Relaxed structures: Fm-3m Tl2PtCl6(111) on Fm-3m HfO2(111)

1 cell of Tl2PtCl6(111) on 4 of HfO2(111), with [01-1] along [10-1]; the film is strained by +3.9% and +3.9% in the plane and −2.6% along its normal. The learned potential PET-MAD placed the film on the substrate, for up to three pairs of terminations. DFT then relaxed up to 6 Å on each side of the interface, with the rest of the substrate held and the rest of the film rigid, and the same atoms of each slab alone.

The interface (24 Cl, 28 Hf, 56 O, 4 Pt and 8 Tl atoms), relaxed in r2SCAN+rVV10:
120
Lattice="7.1247 0 0 -3.5624 6.1702 0 0 0 53.76" pbc="T T F"
O 0.002 2.056 6.512
O 3.564 2.056 6.512
O -1.779 5.141 6.512
O 1.783 5.141 6.512
Hf 1.778 3.079 7.31
Hf 5.341 3.079 7.31
Hf -0.003 6.164 7.31
Hf 3.559 6.164 7.31
O 1.782 1.027 8.043
O 5.344 1.027 8.043
O 0.001 4.112 8.043
O 3.563 4.112 8.043
O 1.781 3.083 9.444
O 5.344 3.083 9.444
O 0 6.168 9.444
O 3.562 6.168 9.444
Hf 1.775 1.026 10.186
Hf 5.337 1.026 10.186
Hf -0.006 4.111 10.186
Hf 3.556 4.111 10.186
O 0 2.055 10.914
O 3.562 2.055 10.914
O -1.782 5.14 10.914
O 1.781 5.14 10.914
O 1.781 1.028 12.382
O 5.343 1.028 12.382
O 0 4.114 12.382
O 3.562 4.114 12.382
Hf 0 2.057 13.109
Hf 3.562 2.057 13.109
Hf -1.781 5.142 13.109
Hf 1.781 5.142 13.109
O 0 0 13.836
O 3.562 0 13.836
O -1.781 3.085 13.836
O 1.781 3.085 13.836
O 0 2.057 15.29
O 3.562 2.057 15.29
O -1.781 5.142 15.29
O 1.781 5.142 15.29
Hf 0 0 16.017
Hf 3.562 0 16.017
Hf -1.781 3.085 16.017
Hf 1.781 3.085 16.017
O 1.781 1.028 16.744
O 5.343 1.028 16.744
O 0 4.114 16.744
O 3.562 4.114 16.744
O 0 0 18.199
O 3.562 0 18.199
O -1.781 3.085 18.199
O 1.781 3.085 18.199
Hf 1.781 1.028 18.926
Hf 5.343 1.028 18.926
Hf 0 4.114 18.926
Hf 3.562 4.114 18.926
O 0 2.057 19.653
O 3.562 2.057 19.653
O -1.781 5.142 19.653
O 1.781 5.142 19.653
O 1.834 1.008 21.103
O 5.29 1.001 21.113
O 0.005 4.167 21.097
O 3.556 4.105 21.183
Hf 3.559 2.053 21.848
Hf 0 2.057 21.86
Hf -1.782 5.139 21.856
Hf 1.777 5.138 21.851
O 0.009 0.09 22.571
O 1.689 3.039 22.598
O -1.692 3.051 22.581
O -0.01 6.157 22.653
O 3.57 2.196 23.951
O -1.919 5.068 23.976
O 1.914 5.082 23.96
O -0.015 2.039 24.18
Hf -0.001 6.169 24.708
Hf 1.799 3.093 24.771
Hf 5.322 3.088 24.765
Hf 3.558 6.15 24.761
O 1.903 0.973 25.469
O 5.212 0.96 25.489
O 0.008 4.239 25.455
O 3.547 4.095 25.664
Cl 0 0.098 27.869
Cl 1.716 3.05 27.866
Cl -1.697 3.066 27.865
Tl 3.588 0.051 28.08
Pt 0.006 2.073 29.127
Cl 1.652 1.109 30.484
Cl 5.47 1.133 30.487
Cl 0.019 3.984 30.478
Tl 3.571 4.136 30.483
Tl 0.006 2.077 33.298
Cl 3.509 2.205 33.312
Cl -1.856 5.05 33.313
Cl 1.923 5.151 33.312
Pt 3.567 4.136 34.628
Cl 5.208 3.114 35.938
Cl 1.872 3.22 35.945
Cl -3.5 6.067 35.947
Tl 3.569 0.022 35.956
Tl 3.568 4.134 38.749
Cl 5.269 0.937 38.764
Cl 1.923 1.038 38.764
Cl -0.054 4.261 38.764
Pt 3.567 0.023 40.08
Cl 3.625 1.953 41.399
Tl 0.007 2.079 41.408
Cl 1.646 5.171 41.39
Cl -1.691 5.276 41.397
Tl 3.571 0.021 44.325
Cl -0.003 0.157 44.362
Cl -1.648 3.04 44.362
Cl 1.669 3.021 44.358
Pt 0.008 2.074 45.713
Tl 3.58 4.148 46.853
Cl 1.664 1.102 47.037
Cl 5.468 1.121 47.04
Cl 0.015 3.995 47.038

The strained slab of Fm-3m Tl2PtCl6(111) alone (24 Cl, 4 Pt and 8 Tl atoms), relaxed in r2SCAN+rVV10:
36
Lattice="7.1247 0 0 -3.5624 6.1702 0 0 0 33.6" pbc="T T F"
Cl -0.016 0.153 7.244
Cl 1.68 3.025 7.243
Cl -1.655 3.055 7.245
Tl 3.578 0.021 7.548
Pt 0.004 2.078 8.55
Cl 1.655 1.103 9.897
Cl 5.461 1.137 9.9
Cl 0.025 3.994 9.898
Tl 3.57 4.136 9.852
Tl 0.007 2.079 12.743
Cl 3.51 2.206 12.758
Cl -1.855 5.051 12.758
Cl 1.925 5.152 12.758
Pt 3.569 4.138 14.073
Tl 3.571 0.024 15.402
Cl 5.209 3.115 15.384
Cl 1.873 3.221 15.391
Cl -3.498 6.068 15.393
Cl 5.27 0.938 18.21
Cl 1.925 1.039 18.21
Tl 3.57 4.135 18.195
Cl -0.053 4.263 18.21
Pt 3.569 0.024 19.525
Cl 3.626 1.954 20.844
Cl 1.647 5.172 20.836
Cl -1.69 5.278 20.843
Tl 0.008 2.08 20.854
Tl 3.572 0.022 23.771
Cl -0.001 0.159 23.807
Cl -1.646 3.041 23.807
Cl 1.67 3.023 23.804
Pt 0.009 2.076 25.159
Tl 3.582 4.149 26.299
Cl 1.665 1.103 26.482
Cl 5.469 1.122 26.485
Cl 0.016 3.996 26.484
